Relaxed point defects in Mg3WO6 (P21/c)

Each is one defect in a periodic cell, named by the atoms that it adds and removes. Nearby atoms may have rearranged, and its site needn't be the most stable one. Unless it was free, the lattice is the bulk crystal's, which may come from another functional.

O in place of one Mg atom (Mg23O49W8, charge -4), loosely relaxed in r2SCAN:
80
Lattice="-10.1919 0 -0.0027 -5.0625 5.3002 7.5518 5.0625 5.3002 -7.5518" pbc="T T T"
Mg -2.54 4.937 -5.596
O -4.443 5.677 -5.615
O 0.689 5.722 -5.633
Mg 2.579 4.989 -5.484
O -6.03 3.81 -4.492
O -1.507 6.367 -4.461
O -0.897 3.81 -4.422
O -6.613 6.397 -4.341
Mg -2.576 2.756 -3.826
W -5.121 5.34 -3.76
W 0.035 5.361 -3.76
Mg -2.528 7.953 -3.765
Mg -7.653 2.677 -3.735
Mg -7.675 7.936 -3.682
O 1.601 4.448 -3.585
O -3.366 4.578 -3.483
O -4.339 7.072 -3.287
O 0.689 7.099 -3.272
O -5.507 4.81 -2.058
O -0.669 4.941 -2.019
O -6.916 8.384 -1.951
O -6.984 2.283 -1.861
O -1.888 2.288 -1.796
Mg -2.643 5.544 -1.822
O -1.921 7.505 -1.815
Mg -5.076 2.843 -1.659
Mg 0.008 2.911 -1.695
Mg -0.039 8.213 -1.654
Mg -4.985 8.329 -1.725
O -7.598 6.22 -1.346
O -3.476 9.404 -0.706
O -8.704 3.961 -0.648
O -3.444 4.121 -0.616
O -4.136 6.831 -0.587
O -8.766 9.299 -0.637
O -9.254 1.525 -0.528
O -4.052 1.542 -0.536
W -7.64 7.594 -0.286
O -9.544 7.056 -0.164
W -7.705 2.532 -0.091
W -2.539 2.554 0.032
Mg -10.144 5.236 0.005
Mg -5.197 5.221 0.013
W -2.627 7.819 0.052
Mg -10.188 10.51 0.053
Mg -5.07 10.505 0.081
O -6.928 0.764 0.34
O -5.993 8.725 0.278
O -5.987 3.357 0.36
O -0.908 3.448 0.441
O -1.755 0.906 0.543
O -1.816 6.167 0.529
O -1.121 8.858 0.461
O -6.662 6.293 0.876
O -8.237 2.968 1.746
Mg -10.054 7.751 1.691
O -3.342 8.22 1.746
O -3.208 3.006 1.785
Mg -5.402 7.628 1.826
O -8.187 8.301 1.76
Mg -10.185 2.372 2.044
Mg -5.174 2.372 2.021
O -9.437 5.631 1.951
O -4.418 5.665 2.001
Mg -2.52 4.984 2.127
Mg -7.54 4.994 2.161
O -5.996 3.839 3.125
O -11.094 3.869 3.115
O -11.694 6.4 3.182
O -6.64 6.362 3.423
W -10.157 5.447 3.719
W -5.047 5.417 3.822
O -8.507 4.472 4.106
O -3.4 4.545 4.14
O -9.336 7.102 4.276
O -4.302 7.071 4.343
O -5.757 4.901 5.549
O -10.607 5.149 5.52
Mg -7.691 5.569 5.649
Mg -12.565 5.065 5.92

O in place of one Mg atom (Mg23O49W8, charge +1, atomic moments summing to 0.9 μB), loosely relaxed in r2SCAN:
80
Lattice="-10.1919 0 -0.0027 -5.0625 5.3002 7.5518 5.0625 5.3002 -7.5518" pbc="T T T"
Mg -2.594 4.916 -5.928
Mg 2.56 5.055 -5.836
O -4.441 5.681 -5.587
O 0.636 5.623 -5.495
O -5.887 3.561 -4.347
O -1.777 6.078 -4.284
O -6.737 6.081 -4.22
O -0.661 3.535 -4.139
W -5.137 5.234 -3.892
W -0.173 5.38 -3.779
Mg 2.513 7.816 -3.751
O -3.616 4.222 -3.183
O -4.199 6.761 -3.155
O 0.705 6.895 -3.216
O 1.56 4.217 -3.008
Mg -0.021 2.912 -2.094
Mg -5.014 8.236 -2.055
Mg -4.992 2.874 -1.954
O -5.611 4.839 -1.955
O -0.751 4.995 -1.978
Mg -2.722 5.607 -1.999
O -8.006 4.93 -1.919
Mg 0.048 8.28 -1.857
O -6.966 2.266 -1.787
O -1.916 7.606 -1.773
O -6.951 7.733 -1.765
O -1.94 2.301 -1.747
O -8.536 4.374 -0.734
O -9.273 1.884 -0.456
O -8.417 9.717 -0.473
O -3.294 9.747 -0.493
O -3.347 4.427 -0.449
O -4.187 7.179 -0.416
O -4.205 1.873 -0.297
O -9.299 7.199 -0.348
Mg 0.002 0.079 -0.09
Mg -0.045 5.422 -0.092
W -7.584 7.943 -0.068
W -7.569 2.56 -0.014
W -2.524 2.753 0.005
Mg -5.134 5.394 -0.03
W -2.545 8.043 -0.01
O -6.163 3.724 0.429
O -1.005 3.779 0.524
O -0.995 9.049 0.497
O -6.117 9.018 0.602
O -6.694 1.11 0.653
O -1.574 1.217 0.665
O -6.747 6.431 0.667
O -1.625 6.507 0.668
Mg -10.15 7.712 1.639
Mg -10.239 2.421 1.685
Mg -5.033 2.451 1.674
O -8.337 3.095 1.695
Mg -2.502 5.052 1.78
Mg -5.104 7.732 1.789
O -8.277 8.332 1.846
O -3.188 8.373 1.841
O -3.152 3.048 1.855
Mg -7.532 5.005 1.928
O -9.521 5.654 2.005
O -4.439 5.688 1.997
O -5.958 3.636 3.099
O -10.933 3.524 3.286
O -11.844 6.044 3.401
O -6.707 6.156 3.436
Mg -7.645 2.607 3.706
W -10.167 5.226 3.742
Mg -12.677 7.867 3.72
Mg -7.654 7.926 3.719
W -5.069 5.232 3.759
O -8.615 4.216 4.277
O -3.604 4.164 4.315
O -9.248 6.76 4.44
O -4.118 6.757 4.407
Mg -12.731 5.472 5.44
Mg -7.652 5.579 5.444
O -10.795 4.918 5.597
O -5.754 4.917 5.571
Mg -10.128 5.299 7.5

O in place of one Mg atom (Mg23O49W8, charge +3, atomic moments summing to 0.9 μB), loosely relaxed in r2SCAN:
80
Lattice="-10.1919 0 -0.0027 -5.0625 5.3002 7.5518 5.0625 5.3002 -7.5518" pbc="T T T"
Mg -0.018 5.234 -7.44
O 0.661 5.694 -5.599
Mg 2.516 4.961 -5.366
Mg -2.601 5.067 -5.386
O -4.262 6.141 -5.031
O -5.995 3.775 -4.47
O -0.936 3.852 -4.414
O -1.537 6.396 -4.285
O -6.648 6.298 -4.176
W -0.009 5.384 -3.755
Mg -7.69 2.642 -3.731
Mg -2.537 2.708 -3.744
W -5.195 5.231 -3.682
Mg -7.607 7.981 -3.694
O 1.642 4.486 -3.415
O -3.508 4.417 -3.319
O 0.767 7.089 -3.315
O -4.203 6.903 -2.559
O -0.632 4.949 -2.009
O -5.821 4.781 -1.94
Mg -2.531 5.623 -1.872
O -7.047 2.156 -1.787
O -1.838 2.216 -1.775
Mg -5.077 2.766 -1.793
Mg 0.03 2.968 -1.806
O -6.946 7.504 -1.829
O -1.797 7.616 -1.816
Mg -7.723 5.528 -1.711
Mg 0.1 8.322 -1.695
Mg -5.183 8.4 -1.575
O -4.119 6.754 -1.049
O -8.485 9.346 -0.829
O -8.637 3.895 -0.723
O -3.51 4.176 -0.706
O -3.465 9.38 -0.678
O -9.194 6.848 -0.574
O -3.946 1.496 -0.525
O -9.652 1.483 -0.341
W -2.605 2.77 -0.09
O -0.223 0.455 0.047
Mg -5.174 5.293 -0.009
Mg -0.013 5.259 0.021
W -7.683 7.883 -0.042
W -2.365 7.947 -0.006
W -7.447 2.606 0.069
O -5.951 8.674 0.345
O -5.845 3.338 0.381
O -0.967 3.533 0.385
O -6.949 6.107 0.415
O -1.945 6.15 0.39
O -0.816 8.656 0.448
O -7.052 0.841 0.493
O -1.404 0.892 0.683
O -3.115 2.936 1.727
O -8.237 3.081 1.692
O -3.188 8.294 1.71
O -8.261 8.391 1.73
Mg -10.216 2.471 1.842
O -4.447 5.762 1.832
O -9.554 5.681 1.916
Mg -10.105 7.649 2.027
Mg -5.16 7.73 1.979
Mg -7.622 5.113 2.078
Mg -2.578 5.084 2.056
Mg -4.989 2.386 2.185
O -6.02 3.867 2.981
O -11.023 3.732 3.158
O -11.694 6.359 3.218
O -6.565 6.463 3.168
W -10.19 5.319 3.742
W -5.102 5.383 3.719
Mg -7.531 2.75 3.841
O -3.424 4.504 3.99
O -8.513 4.485 4.083
O -9.334 6.999 4.261
O -4.253 6.997 4.373
O -5.814 4.874 5.343
O -10.808 4.995 5.532
Mg -12.784 5.509 5.621
Mg -7.731 5.557 5.665

O in place of one Mg atom (Mg23O49W8, charge -1, atomic moments summing to 0.9 μB), loosely relaxed in r2SCAN:
80
Lattice="-10.1919 0 -0.0027 -5.0625 5.3002 7.5518 5.0625 5.3002 -7.5518" pbc="T T T"
Mg -0.056 5.233 -7.445
O -4.436 5.704 -5.588
O 0.63 5.751 -5.62
Mg -2.486 5.021 -5.464
Mg 2.504 5.061 -5.517
O -6.562 6.544 -4.623
O -0.963 3.879 -4.454
O -6.049 3.88 -4.328
O -1.545 6.431 -4.345
W -5.133 5.469 -3.851
Mg -7.666 2.712 -3.69
Mg -2.549 2.752 -3.736
W 0.017 5.394 -3.723
Mg -7.636 7.97 -3.712
O 1.561 4.462 -3.571
O -3.452 4.578 -3.493
O 0.74 7.119 -3.309
O -4.371 7.063 -3.145
O -6.641 5.473 -2.319
O -0.679 4.951 -2.011
Mg -2.651 5.559 -1.863
O -6.991 2.263 -1.812
O -1.91 2.272 -1.847
O -5.51 4.869 -1.83
O -1.876 7.555 -1.788
O -6.932 7.665 -1.832
Mg -5.082 2.796 -1.702
Mg 0.054 8.219 -1.709
Mg -0.004 2.895 -1.636
Mg -5.046 8.261 -1.561
O -3.492 4.087 -0.715
O -8.608 9.35 -0.696
O -4.088 1.512 -0.582
O -8.663 4.001 -0.622
O -3.491 9.369 -0.645
O -9.204 1.518 -0.511
O -4.073 6.817 -0.487
O -9.24 6.89 -0.473
W -7.679 2.601 0.02
W -2.588 2.552 -0.008
Mg -10.166 5.231 0.024
W -7.67 7.744 -0.007
W -2.536 7.815 0.047
Mg -10.173 10.493 0.037
Mg -5.058 5.188 0.189
O -0.923 3.414 0.347
O -6.93 0.822 0.438
O -1.808 0.837 0.375
O -5.999 3.382 0.446
O -5.994 8.714 0.364
O -1.765 6.152 0.541
O -0.914 8.735 0.477
O -6.843 6.174 0.581
O -3.22 3.04 1.719
O -8.277 8.316 1.737
O -8.306 2.996 1.809
O -3.205 8.298 1.771
Mg -10.271 2.436 1.907
O -9.492 5.68 1.955
O -4.387 5.717 1.995
Mg -5.18 7.727 1.979
Mg -5.172 2.374 2.094
Mg -2.501 5.034 2.144
Mg -10.201 7.703 2.051
Mg -7.595 5.021 2.16
O -11.112 3.886 3.079
O -6.023 3.887 3.126
O -11.676 6.441 3.216
O -6.576 6.436 3.233
Mg -7.616 2.714 3.846
W -10.177 5.39 3.78
W -5.065 5.418 3.821
O -3.403 4.552 4.149
O -8.501 4.556 4.166
O -9.4 7.107 4.235
O -4.311 7.084 4.346
O -5.724 4.922 5.548
O -10.8 4.96 5.524
Mg -7.658 5.535 5.845
Mg -12.738 5.535 5.924

O in place of one Mg atom (Mg23O49W8, charge -3, atomic moments summing to 0.9 μB), loosely relaxed in r2SCAN:
80
Lattice="-10.1919 0 -0.0027 -5.0625 5.3002 7.5518 5.0625 5.3002 -7.5518" pbc="T T T"
O -4.443 5.674 -5.632
O 0.675 5.717 -5.623
Mg -2.536 4.967 -5.542
Mg 2.559 4.998 -5.491
O -6.025 3.792 -4.519
O -0.9 3.805 -4.402
O -6.612 6.385 -4.357
O -1.506 6.37 -4.428
Mg -2.578 2.742 -3.798
W -5.13 5.32 -3.778
Mg -2.521 7.95 -3.756
Mg -7.65 2.686 -3.737
W 0.043 5.36 -3.748
Mg -7.689 7.934 -3.713
O 1.607 4.447 -3.571
O -3.371 4.562 -3.504
O -4.324 7.046 -3.312
O 0.695 7.094 -3.247
O -5.509 4.781 -2.076
O -0.663 4.941 -2.004
O -6.856 8.215 -1.952
O -6.999 2.237 -1.857
Mg -2.64 5.535 -1.853
O -1.891 2.278 -1.804
O -1.922 7.503 -1.816
Mg -4.904 8.327 -1.802
Mg -5.095 2.825 -1.667
Mg 0.012 2.905 -1.71
Mg -0.026 8.197 -1.636
O -7.465 6.337 -1.453
O -8.673 9.342 -0.658
O -3.489 9.403 -0.689
O -9.208 1.516 -0.573
O -8.677 4.004 -0.648
O -3.429 4.124 -0.621
O -4.14 6.843 -0.589
O -4.07 1.542 -0.535
O -9.44 7.032 -0.167
W -7.605 7.711 -0.197
W -7.699 2.575 -0.048
W -2.545 2.553 0.023
Mg -10.16 5.229 0.019
Mg -5.207 5.239 -0.013
W -2.618 7.813 0.046
Mg -10.179 10.517 0.054
Mg -5.093 10.511 0.075
O -5.993 3.386 0.343
O -6.015 8.737 0.343
O -6.911 0.822 0.403
O -0.899 3.42 0.44
O -1.063 8.817 0.4
O -1.768 0.88 0.509
O -1.8 6.17 0.539
O -6.743 6.277 0.845
Mg -10.067 7.715 1.71
O -3.31 8.235 1.743
O -8.256 2.982 1.757
O -3.216 2.994 1.78
O -8.194 8.318 1.75
Mg -5.361 7.617 1.883
Mg -5.185 2.352 1.997
O -9.472 5.632 1.974
O -4.435 5.666 1.977
Mg -10.202 2.356 2.063
Mg -2.536 4.981 2.105
Mg -7.577 5.012 2.188
O -11.107 3.847 3.118
O -6.011 3.835 3.103
O -11.723 6.379 3.201
O -6.638 6.36 3.409
W -10.2 5.425 3.748
W -5.054 5.39 3.807
O -3.403 4.531 4.148
O -8.544 4.452 4.153
O -4.292 7.046 4.326
O -9.36 7.072 4.288
O -5.74 4.884 5.543
O -10.722 5.086 5.536
Mg -7.677 5.555 5.698
Mg -12.698 5.41 5.898

O in place of one W atom (Mg24O49W7, charge +2), loosely relaxed in r2SCAN:
80
Lattice="-10.1919 0 -0.0027 -5.0625 5.3002 7.5518 5.0625 5.3002 -7.5518" pbc="T T T"
O -4.223 6.106 -6.324
Mg -2.467 5.09 -5.812
O 0.636 5.703 -5.552
Mg 2.896 4.745 -5.254
O -0.765 3.572 -4.377
O -6.096 3.478 -4.296
O -6.377 6.316 -4.178
O -1.76 6.047 -4.127
W 0.017 5.192 -3.854
Mg -2.487 2.622 -3.691
Mg -7.617 7.981 -3.69
O 1.642 4.369 -3.394
O -5.328 5.803 -3.363
O 0.922 6.861 -3.2
O -4.451 6.829 -3.07
Mg -5.303 3.167 -2.543
O -3.506 4.062 -2.491
Mg -2.413 5.663 -2.147
O -0.561 4.927 -2.002
O -5.984 5.112 -1.95
Mg -7.98 5.679 -1.898
Mg 0.015 8.123 -1.893
O -1.813 2.085 -1.757
O -7.05 2.273 -1.751
O -6.962 7.647 -1.759
O -1.954 7.563 -1.841
Mg -5.03 8.383 -1.714
Mg 0.025 2.969 -1.625
O -3.323 4.245 -0.996
O -8.573 9.52 -0.661
O -3.412 9.532 -0.684
O -8.559 4.162 -0.617
O -4.12 1.739 -0.486
O -9.186 6.936 -0.48
O -4.266 7.118 -0.368
Mg -0.154 10.449 -0.159
O -9.074 1.471 -0.119
Mg -5.029 5.393 -0.088
Mg -5.015 0.041 -0.012
W -2.479 2.37 -0.002
W -7.395 2.795 0.018
Mg -0.107 5.291 0.032
W -2.569 7.932 0.009
W -7.668 7.993 -0.016
O -0.862 3.426 0.294
O -5.921 3.749 0.4
O -1.875 6.229 0.517
O -0.947 8.777 0.474
O -6.131 9.041 0.452
O -1.78 0.856 0.736
O -6.576 1.228 0.707
O -6.772 6.436 0.68
O -3.187 3.164 1.593
Mg -5.153 7.672 1.614
Mg -5.017 2.389 1.752
O -8.185 3.155 1.774
O -3.232 8.32 1.761
Mg -10.126 2.547 1.858
Mg -7.719 5.175 1.943
O -8.293 8.472 1.851
Mg -2.524 5.006 2.036
O -9.648 5.723 1.963
O -4.452 5.753 2.047
Mg -10.164 7.765 1.963
O -11.136 3.722 3.071
O -5.82 3.609 3.153
O -6.773 6.103 3.445
O -11.883 6.166 3.445
Mg -7.496 2.663 3.688
W -10.266 5.288 3.794
W -5.085 5.261 3.777
Mg -2.667 7.86 3.76
O -8.747 4.171 4.191
O -3.489 4.331 4.179
O -9.285 6.821 4.31
O -4.255 6.817 4.622
Mg -7.689 5.452 5.374
O -5.787 4.774 5.543
Mg -12.825 5.588 5.547
O -10.878 4.967 5.587

O in place of one W atom (Mg24O49W7, charge +4), loosely relaxed in r2SCAN:
80
Lattice="-10.1919 0 -0.0027 -5.0625 5.3002 7.5518 5.0625 5.3002 -7.5518" pbc="T T T"
Mg -2.491 5.091 -5.781
Mg 2.563 4.927 -5.574
O 0.632 5.741 -5.619
O -4.5 6.007 -5.406
O -0.764 3.633 -4.334
O -1.723 6.085 -4.179
O -4.98 5.801 -4.037
O -6.414 6.001 -4.022
W 0.036 5.283 -3.856
Mg -2.519 2.624 -3.723
O 1.728 4.469 -3.483
O -4.312 6.816 -3.219
O 0.862 6.934 -3.248
O -3.616 4.054 -2.487
Mg -2.5 5.71 -2.281
Mg -5.206 2.787 -2.148
O -0.592 4.992 -2.056
Mg -7.6 5.516 -1.971
Mg 0.008 8.112 -1.895
O -1.882 2.115 -1.757
O -7.164 2.161 -1.76
O -1.932 7.584 -1.775
Mg -5.175 8.194 -1.79
Mg -0.098 3.006 -1.74
O -7.087 7.559 -1.739
O -5.977 4.507 -1.217
O -3.268 4.325 -1.036
O -8.631 4.235 -0.706
O -3.314 9.671 -0.601
O -8.478 9.713 -0.48
O -4.263 1.917 -0.45
O -4.218 7.163 -0.407
O -9.332 7.149 -0.306
O -9.41 1.711 -0.236
Mg -5.042 0.073 -0.072
W -7.84 2.626 -0.078
Mg -0.093 5.365 -0.091
W -2.542 2.529 -0.016
W -2.569 8.02 0.01
Mg -4.796 5.386 0.079
W -7.677 8.034 0.065
O -6.194 3.925 0.166
O -1.01 3.631 0.277
O -6.133 9.08 0.462
O -1.752 1.072 0.745
O -6.695 1.293 0.666
O -1.704 6.418 0.663
O -6.733 6.55 0.714
O -1.058 9.017 0.673
Mg -5.095 2.404 1.571
O -3.267 3.276 1.58
Mg -10.178 7.598 1.616
Mg -10.212 2.612 1.691
O -8.236 3.167 1.734
Mg -5.183 7.734 1.671
Mg -7.496 5.078 1.811
O -3.293 8.345 1.783
O -8.328 8.45 1.905
O -9.51 5.628 2.006
O -4.377 5.798 2.01
Mg -2.428 5.079 2.077
O -5.85 3.688 2.975
O -11.134 3.752 3.086
O -6.742 6.118 3.405
O -11.127 7.839 3.368
O -11.652 6.424 3.472
Mg -7.471 2.621 3.562
W -5.069 5.302 3.732
Mg -12.737 2.699 3.813
W -9.969 5.152 3.784
Mg -2.874 7.901 3.756
O -3.378 4.457 4.099
O -8.582 4.087 4.247
O -9.137 6.649 4.479
O -4.382 6.897 4.507
Mg -7.559 5.464 5.42
O -5.674 4.747 5.515
O -10.817 4.845 5.517
Mg -12.704 5.473 5.567
Mg -5.182 5.243 7.449

O in place of one W atom (Mg24O49W7, charge -2, atomic moments summing to 1.7 μB), loosely relaxed in r2SCAN:
80
Lattice="-10.1919 0 -0.0027 -5.0625 5.3002 7.5518 5.0625 5.3002 -7.5518" pbc="T T T"
Mg -0.013 5.24 -7.452
O -4.386 5.823 -5.898
O 0.747 5.645 -5.58
Mg 2.786 4.987 -5.355
Mg -2.73 5.034 -5.205
O -6.146 3.656 -4.546
O -0.821 3.744 -4.474
O -1.475 6.368 -4.328
O -6.462 6.547 -4.342
Mg 2.496 2.685 -3.756
W 0.023 5.286 -3.809
Mg -2.47 2.693 -3.658
O -5.325 6.146 -3.536
O -3.277 4.439 -3.355
O 1.713 4.531 -3.406
O 0.803 7.029 -3.264
O -4.523 7.313 -3.341
Mg -5.036 3.687 -2.975
O -0.584 4.884 -2.031
Mg -2.566 5.452 -1.856
O -1.954 7.454 -1.872
O -1.866 2.192 -1.779
O -6.991 2.301 -1.799
Mg -7.783 5.553 -1.784
O -6.995 7.52 -1.812
O -5.945 4.857 -1.698
Mg -0.042 8.131 -1.721
Mg -5.128 8.261 -1.61
Mg 0.041 2.867 -1.511
O -8.607 9.364 -0.714
O -3.503 9.375 -0.7
O -8.554 4.085 -0.615
O -4.125 6.814 -0.557
O -9.095 1.482 -0.496
O -4.051 1.519 -0.522
O -3.325 4.178 -0.489
O -9.169 6.81 -0.527
W -2.618 2.515 0.012
W -7.475 2.564 0.001
W -2.606 7.816 0.001
W -7.671 7.879 0.005
Mg -0.067 10.521 -0.05
Mg -5.06 5.146 0.069
Mg -10.173 5.169 0.091
O -5.99 8.735 0.309
O -0.93 8.694 0.253
O -0.854 3.363 0.372
O -1.778 0.835 0.55
O -1.734 6.198 0.547
O -6.829 0.869 0.552
O -5.944 3.417 0.576
O -6.821 6.257 0.633
O -3.286 8.224 1.702
O -8.289 8.354 1.74
O -3.161 2.943 1.834
O -8.259 3.036 1.776
Mg -5.259 7.55 1.822
Mg -10.256 7.703 1.862
Mg -10.186 2.41 1.955
Mg -2.487 4.955 2.02
O -9.545 5.738 1.954
O -4.397 5.653 1.992
Mg -5.077 2.347 2.141
Mg -7.657 5.017 2.109
O -11.116 3.893 3.054
O -5.982 3.804 3.205
O -6.594 6.372 3.247
O -11.807 6.316 3.313
Mg -7.614 2.693 3.782
W -10.232 5.417 3.799
W -5.067 5.37 3.815
Mg -12.698 2.745 3.869
O -8.555 4.502 4.144
O -3.437 4.491 4.196
O -9.383 7.062 4.237
O -4.285 7.011 4.416
O -10.858 4.937 5.549
O -5.768 4.916 5.549
Mg -7.716 5.537 5.75
Mg -12.815 5.6 5.783

O in place of one W atom (Mg24O49W7, charge -4), loosely relaxed in r2SCAN:
80
Lattice="-10.1919 0 -0.0027 -5.0625 5.3002 7.5518 5.0625 5.3002 -7.5518" pbc="T T T"
Mg 0.016 5.273 -7.448
O -4.376 5.758 -5.857
O 0.739 5.661 -5.585
Mg 2.798 4.864 -5.393
Mg -2.88 4.95 -5.045
O -6.145 3.485 -4.511
O -0.862 3.715 -4.446
O -1.529 6.328 -4.392
O -5.326 6.325 -4.191
O -6.771 6.233 -3.997
W -0.017 5.272 -3.777
Mg -2.502 2.639 -3.672
O 1.647 4.417 -3.454
O -3.399 4.256 -3.304
O 0.769 7.03 -3.302
O -4.229 7.214 -2.993
Mg -5.17 3.393 -2.842
Mg -7.349 5.427 -2.11
O -0.505 4.934 -2.029
Mg -3.734 5.575 -1.993
O -6.936 2.364 -1.907
O -1.839 2.248 -1.756
O -7.044 7.515 -1.767
O -1.889 7.618 -1.813
Mg 0.052 8.264 -1.815
O -5.581 4.885 -1.674
Mg 0.067 2.969 -1.626
Mg -5.151 8.248 -1.583
O -8.405 4.238 -0.691
O -3.504 9.474 -0.719
O -9.107 1.645 -0.579
O -8.581 9.442 -0.637
O -3.985 1.583 -0.503
O -4.141 6.891 -0.374
O -9.311 7.015 -0.413
O -3.267 4.314 -0.299
W -7.469 2.633 -0.074
W -2.543 7.915 -0.06
Mg -0.013 0.041 -0.022
W -2.564 2.598 0.013
Mg -10.149 5.272 -0.035
W -7.695 7.887 0.034
Mg -5.159 5.13 0.185
O -6.808 0.914 0.298
O -0.813 3.511 0.343
O -6.017 8.785 0.32
O -1.01 8.937 0.366
O -1.618 6.389 0.616
O -5.93 3.374 0.662
O -6.846 6.277 0.687
O -1.667 1.06 0.755
Mg -10.136 2.32 1.739
O -8.26 3.051 1.704
Mg -10.273 7.697 1.732
O -3.288 8.302 1.701
Mg -2.518 4.993 1.753
Mg -5.175 7.62 1.768
O -8.286 8.3 1.797
O -3.143 3.022 1.876
O -9.584 5.701 1.935
O -4.414 5.664 2.036
Mg -7.693 5.009 2.129
Mg -5.027 2.328 2.182
O -10.996 3.666 3.092
O -5.954 3.769 3.267
O -11.871 6.12 3.308
O -6.646 6.306 3.314
W -10.251 5.284 3.739
Mg -2.6 7.879 3.69
Mg -12.703 2.721 3.824
Mg -7.636 2.657 3.77
W -5.069 5.366 3.855
O -8.519 4.469 4.051
O -3.506 4.425 4.343
O -9.335 6.873 4.336
O -4.304 7.017 4.375
O -10.842 4.871 5.526
O -5.806 5.002 5.602
Mg -7.811 5.612 5.591
Mg -12.71 5.61 5.872

O in place of one W atom (Mg24O49W7, charge -6), loosely relaxed in r2SCAN:
80
Lattice="-10.1919 0 -0.0027 -5.0625 5.3002 7.5518 5.0625 5.3002 -7.5518" pbc="T T T"
O -4.565 5.677 -5.803
O 0.21 5.586 -5.668
Mg -6.354 4.923 -5.439
Mg -3.029 5.027 -4.904
O 2.14 5.796 -4.783
O -5.983 3.282 -4.469
O -0.685 3.468 -4.223
O -1.579 6.132 -4.112
O -6.819 6.143 -3.92
W 0.184 5.332 -3.812
Mg 2.463 7.893 -3.8
Mg -2.418 7.878 -3.707
O -3.452 4.113 -3.277
O -4.102 7.029 -3.273
O 1.558 4.131 -3.076
O 0.784 6.941 -3.053
Mg -5.149 3.301 -2.707
Mg 0.042 2.987 -2.227
Mg -7.37 5.415 -2.051
Mg -3.636 5.556 -2.068
O -0.557 4.901 -2.018
Mg -5.115 8.132 -2.022
O -1.853 2.272 -1.76
O -6.917 2.384 -1.838
O -5.554 4.946 -1.728
O -7.032 7.533 -1.728
O -1.798 7.761 -1.749
Mg 0.119 8.318 -1.716
O -9.245 1.959 -0.657
O -8.443 9.639 -0.656
O -3.374 9.67 -0.629
O -4.102 7.041 -0.534
O -8.305 4.513 -0.387
O -3.252 4.429 -0.332
O -9.262 7.141 -0.274
O -4.11 1.82 -0.236
Mg -0.013 5.314 -0.172
Mg -5.099 0.055 -0.056
Mg -10.088 0.223 -0.121
W -7.615 2.676 -0.062
W -2.447 2.684 0.031
W -7.591 8.083 0.03
W -2.548 8.071 -0.043
Mg -5.101 5.248 0.096
O -5.978 8.921 0.381
O -0.932 9.056 0.416
O -6.841 1.104 0.454
O -1.611 1.124 0.574
O -0.978 3.732 0.642
O -1.554 6.517 0.632
O -6.103 3.664 0.655
O -6.667 6.495 0.735
Mg -7.642 4.97 1.643
Mg -2.451 5.024 1.634
Mg -10.187 7.635 1.599
Mg -5.031 2.327 1.652
O -3.268 8.229 1.711
O -8.274 2.99 1.807
Mg -5.168 7.674 1.76
O -8.236 8.36 1.823
O -3.167 3.071 1.885
O -9.521 5.684 2.036
O -4.407 5.661 2
Mg -9.93 2.123 2.492
O -5.806 3.564 3.214
O -10.956 3.543 3.416
O -11.85 5.986 3.386
O -6.7 6.097 3.381
Mg -2.565 7.889 3.602
W -10.126 5.245 3.787
W -5.063 5.192 3.75
Mg -7.521 7.9 3.804
O -8.538 4.32 4.212
O -3.539 4.23 4.35
O -4.087 6.744 4.356
O -9.257 6.768 4.509
Mg -12.69 5.649 5.406
Mg -7.659 5.628 5.531
O -10.817 4.913 5.618
O -5.73 4.988 5.581

O in place of one W atom (Mg24O49W7, charge -8), loosely relaxed in r2SCAN:
80
Lattice="-10.1919 0 -0.0027 -5.0625 5.3002 7.5518 5.0625 5.3002 -7.5518" pbc="T T T"
O -5.207 4.904 -5.586
O 0.707 5.632 -5.464
Mg 3.049 4.703 -5.043
Mg -5.386 6.872 -5.001
Mg -3.425 5.129 -4.799
O -1.644 6.056 -4.267
O -6.14 3.089 -4.233
O -0.732 3.469 -4.184
O -6.955 6.253 -3.962
W -0.044 5.323 -3.761
Mg 2.384 7.919 -3.783
O -4.103 6.784 -3.467
O 1.585 4.195 -3.303
O -3.518 4.032 -3.196
O 0.733 6.876 -3.049
Mg -5.26 3.154 -2.505
Mg -5.095 8.055 -2.273
Mg 0.074 2.99 -2.226
Mg -7.409 5.425 -2.163
O -0.546 4.896 -1.956
Mg -3.747 5.498 -2.037
O -1.892 7.664 -1.898
O -7.03 2.222 -1.735
O -1.829 2.29 -1.749
O -5.624 4.936 -1.726
O -6.997 7.643 -1.7
Mg 0.047 8.301 -1.717
O -9.346 1.998 -0.774
O -4.144 7.075 -0.668
O -8.421 9.729 -0.549
O -3.322 9.695 -0.544
O -8.375 4.475 -0.389
O -4.001 1.785 -0.324
O -3.334 4.438 -0.315
O -9.178 7.169 -0.272
Mg 0.031 5.378 -0.071
W -2.526 8.012 -0.133
Mg -5.014 0.052 -0.019
W -2.404 2.74 0.009
W -7.545 8.167 0.04
Mg -10.082 0.254 0.099
Mg -5.183 5.245 0.104
O -0.884 8.888 0.087
W -7.803 2.516 0.247
O -5.96 9.014 0.517
O -6.437 1.275 0.58
O -1.026 3.848 0.609
O -1.661 6.473 0.578
O -6.177 3.724 0.679
O -6.595 6.589 0.725
O -1.551 1.273 0.754
O -8.726 1.206 1.316
Mg -5.035 2.378 1.538
Mg -7.65 5.118 1.467
Mg -2.542 5.034 1.637
O -3.203 8.288 1.696
Mg -5.113 7.689 1.797
Mg -10.152 8.201 1.759
O -3.206 3.093 1.885
O -8.218 3.356 1.944
O -8.187 8.382 1.869
O -4.457 5.655 2.005
O -9.586 5.732 2.072
O -5.789 3.481 3.249
O -6.797 6.032 3.33
O -10.923 3.45 3.391
O -11.96 5.815 3.427
Mg -7.614 2.599 3.696
W -5.174 5.148 3.773
W -10.182 5.189 3.759
Mg -2.633 7.702 3.801
Mg -7.581 7.867 3.772
O -4.233 6.74 4.274
O -8.674 4.197 4.386
O -3.639 4.203 4.476
O -9.235 6.687 4.507
Mg -12.699 5.602 5.498
O -10.836 4.892 5.633
O -5.843 5.034 5.562
Mg -7.782 5.637 5.562
